Relaxed structures: I4/mcm Ni2B(110) on P6/mmm NbB2(11-20)

5 cells of Ni2B(110) on 4 of NbB2(11-20), with [1-10] along [0001]; the film is strained by +2.3% and −4.6% in the plane and +0.8% along its normal. The learned potential PET-MAD placed the film on the substrate, for up to three pairs of terminations. DFT then relaxed up to 6 Å on each side of the interface, with the rest of the substrate held and the rest of the film rigid, and the same atoms of each slab alone.

The interface (104 B, 32 Nb and 80 Ni atoms), relaxed in r2SCAN+rVV10:
216
Lattice="-6.6392 0 0 -3.3196 -10.7326 0 0 0 38.4" pbc="T T F"
B -8.299 -9.866 6.557
B -4.98 -9.866 6.557
Nb -6.641 -8.053 6.618
Nb -3.322 -8.053 6.618
B -8.299 -6.238 6.557
B -4.98 -6.238 6.557
B -4.98 -4.499 6.557
B -1.66 -4.499 6.557
Nb -6.641 -2.687 6.618
Nb -3.322 -2.687 6.618
B -4.98 -0.872 6.557
B -1.66 -0.872 6.557
B -8.3 -8.947 8.076
B -4.981 -8.947 8.076
B -8.3 -7.155 8.076
B -4.98 -7.155 8.076
Nb -6.639 -5.367 8.051
Nb -3.319 -5.367 8.051
B -4.981 -3.581 8.076
B -1.661 -3.581 8.076
B -4.98 -1.788 8.076
B -1.661 -1.788 8.076
Nb -6.639 -0.001 8.051
Nb -3.319 -0.001 8.051
B -8.301 -9.841 9.636
B -4.981 -9.841 9.636
Nb -6.639 -8.049 9.634
Nb -3.319 -8.049 9.634
B -8.3 -6.26 9.636
B -4.98 -6.26 9.636
B -4.981 -4.474 9.636
B -1.661 -4.474 9.636
Nb -6.639 -2.683 9.634
Nb -3.319 -2.683 9.634
B -4.98 -0.894 9.636
B -1.661 -0.894 9.636
B -8.299 -8.944 11.176
B -4.979 -8.944 11.176
B -8.299 -7.155 11.176
B -4.979 -7.155 11.176
Nb -6.639 -5.366 11.176
Nb -3.32 -5.366 11.176
B -4.979 -3.578 11.176
B -1.66 -3.578 11.176
B -4.979 -1.789 11.176
B -1.66 -1.789 11.176
Nb -3.32 0 11.176
Nb 0 0 11.176
B -8.297 -9.841 12.725
B -4.98 -9.843 12.727
Nb -6.635 -8.053 12.739
Nb -3.324 -8.048 12.739
B -8.301 -6.26 12.723
B -4.979 -6.259 12.724
B -4.978 -4.465 12.733
B -1.66 -4.465 12.733
B -4.979 -0.902 12.735
B -1.66 -0.902 12.736
Nb -6.639 -2.683 12.752
Nb -3.319 -2.684 12.763
B -8.296 -8.954 14.265
B -4.979 -8.954 14.268
B -8.304 -7.15 14.261
B -4.976 -7.15 14.263
Nb -6.64 -5.364 14.261
Nb -3.32 -5.354 14.276
B -4.962 -3.579 14.303
B -1.673 -3.578 14.303
B -4.965 -1.789 14.306
B -1.675 -1.788 14.306
Nb -6.637 -0.004 14.271
Nb -3.318 -0.016 14.281
B -8.26 -9.846 15.831
B -5.018 -9.846 15.832
Nb -6.639 -8.055 15.776
Nb -3.318 -8.049 15.781
B -8.339 -6.255 15.818
B -4.937 -6.255 15.819
Nb -6.638 -2.686 15.816
B -4.974 -4.473 15.864
B -1.665 -4.473 15.863
Nb -3.319 -2.686 15.915
B -4.978 -0.899 15.873
B -1.658 -0.899 15.875
Nb -6.639 -5.461 17.237
Nb -3.318 -10.635 17.259
B -8.285 -8.899 17.322
B -4.994 -8.898 17.321
B -8.304 -7.19 17.297
B -4.971 -7.19 17.297
Nb -3.318 -5.347 17.402
B -5.087 -3.597 17.433
B -1.552 -3.596 17.433
B -5.082 -1.79 17.447
B -1.553 -1.79 17.448
Nb -3.318 -0.031 17.393
Ni -4.431 -2.737 19.113
Ni -2.203 -2.742 19.114
Ni -7.796 -9.203 19.209
Ni -5.477 -9.204 19.209
Ni -8.796 -7.014 19.191
Ni -4.474 -7.015 19.191
Ni -7.835 -4.825 19.243
Ni -5.436 -4.824 19.241
Ni -5.444 -0.658 19.247
Ni -1.189 -0.66 19.247
Ni -3.317 -9.214 20.241
Ni -6.635 -7.009 20.24
Ni -3.316 -4.891 20.285
Ni -6.636 -2.744 20.253
Ni -3.317 -0.595 20.283
B -8.295 -10.252 20.935
B -4.977 -10.253 20.934
B -8.295 -8.108 20.904
B -4.976 -8.11 20.903
B -8.296 -5.974 20.925
B -4.975 -5.973 20.924
B -4.976 -3.782 20.936
B -1.656 -3.78 20.937
B -4.977 -1.704 20.939
B -1.656 -1.704 20.939
Ni -6.635 -9.159 21.457
Ni -3.317 -7.066 21.451
Ni -6.636 -4.891 21.463
Ni -3.316 -2.742 21.451
Ni -6.636 -0.599 21.47
Ni -8.815 -9.183 22.658
Ni -4.456 -9.183 22.657
Ni -7.775 -7.041 22.655
Ni -5.495 -7.041 22.654
Ni -4.457 -4.896 22.663
Ni -2.173 -4.896 22.662
Ni -5.498 -2.747 22.663
Ni -1.134 -2.745 22.664
Ni -4.458 -0.596 22.666
Ni -2.175 -0.596 22.667
Ni -6.635 -9.185 23.847
Ni -3.316 -7.037 23.845
Ni -3.316 -2.746 23.842
Ni -6.635 -4.892 23.85
Ni -6.636 -0.599 23.853
B -8.295 -10.259 24.418
B -4.976 -10.258 24.419
B -8.296 -8.112 24.419
B -4.975 -8.112 24.418
B -8.295 -5.966 24.418
B -4.976 -5.965 24.419
B -4.975 -3.819 24.418
B -1.656 -3.819 24.419
B -4.976 -1.672 24.419
B -1.656 -1.673 24.418
Ni -3.316 -9.185 24.987
Ni -6.636 -7.038 24.987
Ni -3.316 -4.892 24.987
Ni -6.636 -2.745 24.987
Ni -3.316 -0.599 24.987
Ni -7.776 -9.187 26.173
Ni -5.495 -9.185 26.174
Ni -8.815 -7.038 26.174
Ni -4.456 -7.04 26.173
Ni -7.776 -4.894 26.173
Ni -5.495 -4.892 26.174
Ni -4.456 -2.748 26.173
Ni -2.176 -2.745 26.174
Ni -5.495 -0.599 26.174
Ni -1.137 -0.601 26.173
Ni -3.316 -9.185 27.36
Ni -6.635 -7.038 27.36
Ni -3.316 -4.892 27.36
Ni -6.635 -2.745 27.36
Ni -3.316 -0.599 27.36
B -8.296 -10.261 27.92
B -4.976 -10.258 27.92
B -8.296 -8.111 27.92
B -4.976 -8.115 27.92
B -8.296 -5.968 27.92
B -4.976 -5.965 27.92
B -4.976 -3.822 27.92
B -1.656 -3.818 27.92
B -4.976 -1.672 27.92
B -1.657 -1.675 27.92
Ni -6.636 -9.184 28.496
Ni -3.316 -7.038 28.496
Ni -6.636 -4.891 28.496
Ni -3.316 -2.745 28.496
Ni -6.636 -0.598 28.496
Ni -8.816 -9.188 29.651
Ni -4.458 -9.189 29.66
Ni -7.778 -7.042 29.66
Ni -5.497 -7.041 29.651
Ni -4.458 -4.896 29.66
Ni -2.177 -4.895 29.651
Ni -5.497 -2.748 29.651
Ni -1.139 -2.749 29.66
Ni -4.458 -0.603 29.66
Ni -2.177 -0.602 29.651
Ni -6.634 -9.187 30.928
Ni -3.315 -7.041 30.928
Ni -6.634 -4.894 30.928
Ni -3.315 -2.748 30.928
Ni -6.634 -0.601 30.928
B -8.299 -10.252 31.392
B -4.98 -10.27 31.392
B -8.3 -8.124 31.392
B -4.98 -8.105 31.392
B -8.299 -5.958 31.392
B -4.98 -5.977 31.392
B -4.98 -3.812 31.392
B -1.66 -3.831 31.392
B -4.98 -1.684 31.392
B -1.66 -1.665 31.392
Ni -3.322 -9.188 31.914
Ni -6.642 -7.041 31.914
Ni -3.322 -4.895 31.914
Ni -6.642 -2.748 31.914
Ni -3.322 -0.602 31.914

The strained slab of I4/mcm Ni2B(110) alone (40 B and 80 Ni atoms), relaxed in r2SCAN+rVV10:
120
Lattice="-6.6392 0 0 -3.3196 -10.7326 0 0 0 25.92" pbc="T T F"
Ni -7.779 -9.196 6.626
Ni -5.481 -9.196 6.624
Ni -8.801 -7.05 6.625
Ni -4.46 -7.049 6.626
Ni -7.779 -4.903 6.626
Ni -5.481 -4.903 6.625
Ni -4.46 -2.756 6.626
Ni -2.161 -2.757 6.625
Ni -5.481 -0.61 6.624
Ni -1.14 -0.61 6.626
Ni -3.31 -9.196 7.61
Ni -6.63 -7.05 7.61
Ni -3.31 -4.903 7.61
Ni -6.63 -2.757 7.61
Ni -3.31 -0.61 7.61
B -8.29 -10.271 8.255
B -4.971 -10.268 8.256
B -8.29 -8.122 8.256
B -4.97 -8.124 8.255
B -8.29 -5.978 8.255
B -4.971 -5.976 8.256
B -4.97 -3.831 8.255
B -1.651 -3.829 8.256
B -4.971 -1.682 8.256
B -1.651 -1.685 8.255
Ni -6.63 -9.196 8.863
Ni -3.311 -7.05 8.863
Ni -6.63 -4.903 8.863
Ni -3.311 -2.757 8.863
Ni -6.631 -0.61 8.863
Ni -8.811 -9.197 10.012
Ni -4.449 -9.197 10.011
Ni -7.769 -7.051 10.012
Ni -5.491 -7.05 10.011
Ni -4.449 -4.904 10.011
Ni -2.171 -4.904 10.012
Ni -5.491 -2.758 10.012
Ni -1.13 -2.758 10.011
Ni -4.449 -0.612 10.011
Ni -2.171 -0.61 10.012
Ni -6.63 -9.197 11.216
Ni -3.31 -7.051 11.216
Ni -6.63 -4.904 11.216
Ni -3.31 -2.758 11.216
Ni -6.63 -0.611 11.216
B -8.289 -10.271 11.772
B -4.97 -10.271 11.773
B -8.29 -8.124 11.773
B -4.97 -8.125 11.772
B -8.289 -5.978 11.772
B -4.97 -5.978 11.773
B -4.97 -3.832 11.772
B -1.651 -3.831 11.773
B -4.97 -1.685 11.773
B -1.65 -1.685 11.772
Ni -3.31 -9.197 12.341
Ni -6.63 -7.051 12.341
Ni -3.31 -4.904 12.341
Ni -6.63 -2.758 12.341
Ni -3.31 -0.611 12.341
Ni -7.77 -9.2 13.527
Ni -5.49 -9.197 13.527
Ni -8.809 -7.051 13.527
Ni -4.451 -7.053 13.527
Ni -7.77 -4.906 13.527
Ni -5.49 -4.904 13.527
Ni -4.451 -2.76 13.527
Ni -2.17 -2.758 13.527
Ni -5.49 -0.611 13.527
Ni -1.131 -0.613 13.527
Ni -3.31 -9.197 14.714
Ni -6.63 -7.051 14.714
Ni -3.31 -4.904 14.714
Ni -6.63 -2.757 14.714
Ni -3.31 -0.611 14.714
B -8.29 -10.274 15.274
B -4.97 -10.27 15.274
B -8.29 -8.124 15.274
B -4.971 -8.127 15.274
B -8.29 -5.981 15.274
B -4.97 -5.977 15.274
B -4.971 -3.834 15.274
B -1.651 -3.831 15.274
B -4.97 -1.684 15.274
B -1.651 -1.687 15.274
Ni -6.63 -9.197 15.85
Ni -3.31 -7.05 15.85
Ni -6.63 -4.904 15.85
Ni -3.31 -2.757 15.85
Ni -6.63 -0.611 15.85
Ni -8.81 -9.2 17.005
Ni -4.453 -9.201 17.013
Ni -7.772 -7.055 17.013
Ni -5.491 -7.054 17.005
Ni -4.453 -4.908 17.013
Ni -2.171 -4.907 17.005
Ni -5.491 -2.761 17.005
Ni -1.133 -2.762 17.013
Ni -4.453 -0.615 17.013
Ni -2.171 -0.614 17.005
Ni -6.629 -9.2 18.282
Ni -3.309 -7.053 18.282
Ni -6.629 -4.907 18.282
Ni -3.309 -2.76 18.282
Ni -6.629 -0.614 18.282
B -8.294 -10.264 18.746
B -4.975 -10.283 18.746
B -8.294 -8.136 18.746
B -4.974 -8.117 18.746
B -8.294 -5.971 18.746
B -4.975 -5.99 18.746
B -4.974 -3.824 18.746
B -1.655 -3.843 18.746
B -4.975 -1.697 18.746
B -1.655 -1.678 18.746
Ni -3.317 -9.2 19.268
Ni -6.636 -7.054 19.268
Ni -3.317 -4.907 19.268
Ni -6.636 -2.76 19.268
Ni -3.317 -0.614 19.268

The interface (104 B, 32 Nb and 80 Ni atoms), relaxed in r2SCAN+rVV10:
216
Lattice="-6.6392 0 0 -3.3196 -10.7326 0 0 0 38.4" pbc="T T F"
B -8.299 -9.866 6.569
B -4.98 -9.866 6.569
Nb -6.641 -8.053 6.63
Nb -3.322 -8.053 6.63
B -8.299 -6.238 6.568
B -4.98 -6.238 6.568
B -4.98 -4.499 6.569
B -1.66 -4.499 6.569
Nb -6.641 -2.687 6.63
Nb -3.322 -2.687 6.63
B -4.98 -0.872 6.568
B -1.66 -0.872 6.568
B -8.3 -8.947 8.088
B -4.981 -8.947 8.088
B -8.3 -7.155 8.088
B -4.98 -7.155 8.088
Nb -6.639 -5.367 8.062
Nb -3.319 -5.367 8.062
B -4.981 -3.581 8.088
B -1.661 -3.581 8.088
B -4.98 -1.788 8.088
B -1.661 -1.788 8.088
Nb -6.639 -0.001 8.062
Nb -3.319 -0.001 8.062
B -8.301 -9.841 9.648
B -4.981 -9.841 9.648
Nb -6.639 -8.049 9.646
Nb -3.319 -8.049 9.646
B -8.3 -6.26 9.647
B -4.98 -6.26 9.647
B -4.981 -4.474 9.648
B -1.661 -4.474 9.648
Nb -6.639 -2.683 9.646
Nb -3.319 -2.683 9.646
B -4.98 -0.894 9.647
B -1.661 -0.894 9.647
B -8.299 -8.944 11.188
B -4.979 -8.944 11.188
B -8.299 -7.155 11.188
B -4.979 -7.155 11.188
Nb -6.639 -5.366 11.188
Nb -3.32 -5.366 11.188
B -4.979 -3.578 11.188
B -1.66 -3.578 11.188
B -4.979 -1.789 11.188
B -1.66 -1.789 11.188
Nb -3.32 0 11.188
Nb 0 0 11.188
B -8.301 -9.838 12.741
B -4.981 -9.839 12.739
B -8.302 -6.26 12.739
B -4.982 -6.261 12.741
B -4.981 -4.47 12.743
B -1.661 -4.472 12.74
Nb -3.313 -2.684 12.748
B -4.982 -0.897 12.742
B -1.662 -0.894 12.74
Nb -3.322 -8.05 12.757
Nb -6.644 -8.049 12.756
Nb -6.65 -2.682 12.751
B -8.303 -8.953 14.293
B -4.982 -8.95 14.279
B -8.306 -7.149 14.279
B -4.986 -7.145 14.293
Nb -6.628 -5.367 14.293
Nb -3.334 -5.362 14.293
B -4.979 -3.585 14.29
B -1.661 -3.579 14.286
B -4.984 -1.781 14.29
B -1.664 -1.787 14.286
Nb -6.628 -0.001 14.293
Nb -3.336 -0.002 14.294
B -4.983 -9.848 15.829
Nb -6.653 -8.055 15.802
Nb -3.333 -8.043 15.802
B -8.303 -6.25 15.829
B -1.663 -4.483 15.838
Nb -6.626 -2.683 15.816
Nb -3.337 -2.683 15.813
B -1.666 -0.883 15.838
B -8.301 -9.859 15.885
B -4.981 -6.24 15.884
B -4.976 -4.472 15.885
B -4.977 -0.894 15.885
B -4.989 -8.918 17.298
B -8.305 -7.18 17.298
B -1.672 -3.539 17.278
B -1.667 -1.827 17.277
Nb -6.604 -10.726 17.439
B -8.332 -8.879 17.361
B -5.01 -7.22 17.361
Nb -6.67 -5.364 17.395
Nb -3.284 -5.371 17.439
B -4.973 -3.552 17.409
B -4.97 -1.814 17.409
Nb -0.032 -0.004 17.397
Ni -1.673 -2.681 19.074
Ni -4.886 -9.274 19.217
Ni -8.207 -6.823 19.217
Ni -4.941 -4.595 19.215
Ni -4.942 -0.77 19.215
Ni -8.596 -9.155 19.342
Ni -5.275 -6.942 19.343
B -3.341 -10.541 19.822
B -6.662 -5.556 19.82
B -3.337 -3.626 19.85
B -6.711 -10.179 19.854
B -6.745 -8.338 19.85
B -3.426 -7.761 19.85
B -3.39 -5.918 19.854
B -6.657 -3.671 19.85
B -6.657 -1.696 19.85
B -3.336 -1.738 19.851
Ni -1.727 -4.724 20.349
Ni -1.726 -0.64 20.349
Ni -4.999 -2.683 20.513
Ni -3.695 -9.124 21.343
Ni -7.014 -6.974 21.343
Ni -6.028 -9.167 21.516
Ni -2.708 -6.932 21.516
Ni -3.846 -4.819 21.531
Ni -3.845 -0.547 21.532
Ni -6.106 -4.786 21.585
Ni -7.197 -2.684 21.6
Ni -2.792 -2.682 21.613
Ni -6.107 -0.58 21.585
Ni -8.242 -9.103 22.564
Ni -4.922 -6.994 22.564
Ni -1.641 -4.854 22.725
Ni -1.641 -0.511 22.725
Ni -4.969 -2.683 22.811
B -3.29 -10.114 23.242
B -3.278 -8.078 23.213
B -6.598 -8.021 23.211
B -6.609 -5.984 23.243
B -6.617 -10.165 23.279
B -3.298 -5.931 23.278
B -6.635 -3.758 23.331
B -3.31 -3.798 23.32
B -6.636 -1.608 23.331
B -3.309 -1.569 23.32
Ni -4.949 -9.077 23.836
Ni -8.27 -7.02 23.836
Ni -4.972 -4.894 23.844
Ni -4.971 -0.471 23.843
Ni -1.659 -2.683 23.865
Ni -9.42 -9.124 25.036
Ni -7.139 -9.122 25.037
Ni -6.101 -6.977 25.036
Ni -3.82 -6.975 25.037
Ni -7.139 -4.829 25.037
Ni -2.781 -4.831 25.036
Ni -6.101 -2.684 25.036
Ni -3.82 -2.682 25.037
Ni -2.781 -0.538 25.036
Ni -0.5 -0.536 25.037
Ni -4.96 -9.121 26.223
Ni -8.28 -6.975 26.223
Ni -4.96 -4.828 26.223
Ni -1.64 -2.682 26.223
Ni -4.96 -0.535 26.223
B -6.62 -10.196 26.791
B -3.301 -10.195 26.792
B -6.62 -8.049 26.792
B -3.3 -8.049 26.791
B -6.62 -5.902 26.791
B -3.301 -5.902 26.792
B -6.62 -3.756 26.792
B -3.3 -3.756 26.791
B -6.62 -1.609 26.791
B -3.301 -1.609 26.792
Ni -8.28 -9.121 27.36
Ni -4.96 -6.975 27.36
Ni -1.641 -4.828 27.36
Ni -4.96 -2.682 27.36
Ni -1.641 -0.535 27.36
Ni -6.101 -9.121 28.546
Ni -3.822 -9.121 28.543
Ni -7.142 -6.974 28.543
Ni -2.781 -6.975 28.546
Ni -6.101 -4.829 28.546
Ni -3.822 -4.827 28.543
Ni -7.142 -2.681 28.543
Ni -2.781 -2.682 28.546
Ni -6.101 -0.535 28.546
Ni -3.822 -0.534 28.543
Ni -8.282 -9.119 29.689
Ni -4.963 -6.973 29.689
Ni -1.643 -4.826 29.689
Ni -4.963 -2.68 29.689
Ni -1.643 -0.533 29.689
B -6.623 -10.191 30.302
B -3.303 -10.195 30.301
B -6.622 -8.048 30.301
B -3.303 -8.045 30.302
B -6.623 -5.898 30.302
B -3.303 -5.902 30.301
B -6.622 -3.755 30.301
B -3.303 -3.752 30.302
B -6.623 -1.605 30.302
B -3.303 -1.609 30.301
Ni -4.961 -9.12 30.928
Ni -8.28 -6.973 30.928
Ni -4.961 -4.827 30.928
Ni -1.641 -2.68 30.928
Ni -4.961 -0.534 30.928
Ni -9.422 -9.12 31.918
Ni -7.141 -9.119 31.921
Ni -6.103 -6.974 31.918
Ni -3.821 -6.972 31.921
Ni -7.141 -4.826 31.921
Ni -2.783 -4.827 31.918
Ni -6.103 -2.681 31.918
Ni -3.821 -2.679 31.921
Ni -2.783 -0.534 31.918
Ni -0.501 -0.533 31.921

The strained slab of I4/mcm Ni2B(110) alone (40 B and 80 Ni atoms), relaxed in r2SCAN+rVV10:
120
Lattice="-6.6392 0 0 -3.3196 -10.7326 0 0 0 25.92" pbc="T T F"
Ni -4.79 -9.125 6.615
Ni -8.11 -6.974 6.615
Ni -4.799 -4.827 6.61
Ni -1.484 -2.684 6.607
Ni -4.797 -0.541 6.611
B -3.295 -10.385 7.154
B -6.616 -10.022 7.155
B -6.616 -8.234 7.154
B -3.296 -7.864 7.153
B -3.297 -6.075 7.156
B -6.615 -5.716 7.154
B -6.616 -3.925 7.158
B -3.295 -3.581 7.157
B -3.295 -1.789 7.157
B -6.615 -1.443 7.157
Ni -8.399 -9.124 7.551
Ni -5.079 -6.975 7.552
Ni -1.752 -4.828 7.563
Ni -5.069 -2.684 7.568
Ni -1.754 -0.539 7.561
Ni -6.082 -9.125 8.92
Ni -3.804 -9.125 8.855
Ni -7.124 -6.979 8.855
Ni -2.762 -6.977 8.92
Ni -6.083 -4.83 8.923
Ni -3.807 -4.832 8.854
Ni -7.128 -2.685 8.855
Ni -2.764 -2.685 8.924
Ni -6.083 -0.54 8.922
Ni -3.807 -0.539 8.855
Ni -8.275 -9.124 10.029
Ni -4.955 -6.978 10.029
Ni -1.637 -4.832 10.032
Ni -4.957 -2.685 10.034
Ni -1.637 -0.538 10.032
B -6.632 -10.229 10.628
B -3.313 -10.164 10.628
B -3.312 -8.084 10.627
B -6.632 -8.018 10.627
B -6.632 -5.938 10.628
B -3.313 -5.873 10.629
B -3.313 -3.791 10.63
B -6.633 -3.726 10.63
B -6.633 -1.643 10.63
B -3.313 -1.578 10.63
Ni -4.982 -9.123 11.201
Ni -8.302 -6.979 11.201
Ni -4.983 -4.832 11.202
Ni -1.663 -2.684 11.202
Ni -4.983 -0.537 11.202
Ni -9.43 -9.125 12.385
Ni -7.149 -9.123 12.385
Ni -6.111 -6.979 12.385
Ni -3.83 -6.977 12.385
Ni -7.149 -4.83 12.385
Ni -2.791 -4.832 12.385
Ni -6.11 -2.686 12.385
Ni -3.83 -2.684 12.385
Ni -2.791 -0.539 12.385
Ni -0.51 -0.537 12.385
Ni -4.97 -9.123 13.572
Ni -8.29 -6.976 13.572
Ni -4.97 -4.83 13.572
Ni -1.65 -2.683 13.572
Ni -4.97 -0.537 13.572
B -6.63 -10.197 14.14
B -3.31 -10.197 14.141
B -6.63 -8.05 14.141
B -3.31 -8.051 14.14
B -6.629 -5.904 14.14
B -3.311 -5.904 14.141
B -6.63 -3.757 14.141
B -3.31 -3.758 14.14
B -6.629 -1.611 14.14
B -3.31 -1.611 14.141
Ni -8.29 -9.123 14.708
Ni -4.97 -6.976 14.708
Ni -1.65 -4.83 14.708
Ni -4.97 -2.683 14.708
Ni -1.651 -0.537 14.708
Ni -6.111 -9.123 15.894
Ni -3.832 -9.122 15.892
Ni -7.152 -6.976 15.892
Ni -2.791 -6.977 15.894
Ni -6.111 -4.83 15.894
Ni -3.832 -4.829 15.892
Ni -7.152 -2.683 15.892
Ni -2.791 -2.684 15.894
Ni -6.111 -0.537 15.894
Ni -3.832 -0.536 15.892
Ni -8.292 -9.121 17.038
Ni -4.973 -6.974 17.038
Ni -1.653 -4.828 17.038
Ni -4.972 -2.681 17.038
Ni -1.653 -0.535 17.038
B -3.312 -10.196 17.65
B -6.632 -8.05 17.65
B -3.312 -5.903 17.65
B -6.632 -3.757 17.65
B -3.312 -1.61 17.65
B -6.633 -10.193 17.65
B -3.313 -8.046 17.65
B -6.633 -5.9 17.65
B -3.313 -3.753 17.65
B -6.633 -1.607 17.65
Ni -4.971 -9.121 18.277
Ni -8.29 -6.975 18.277
Ni -4.971 -4.828 18.277
Ni -1.651 -2.682 18.277
Ni -4.971 -0.535 18.277
Ni -9.432 -9.122 19.267
Ni -7.15 -9.12 19.27
Ni -6.113 -6.975 19.267
Ni -3.831 -6.974 19.27
Ni -7.15 -4.827 19.27
Ni -2.793 -4.829 19.267
Ni -6.113 -2.682 19.267
Ni -3.831 -2.681 19.27
Ni -2.793 -0.536 19.267
Ni -0.511 -0.534 19.27
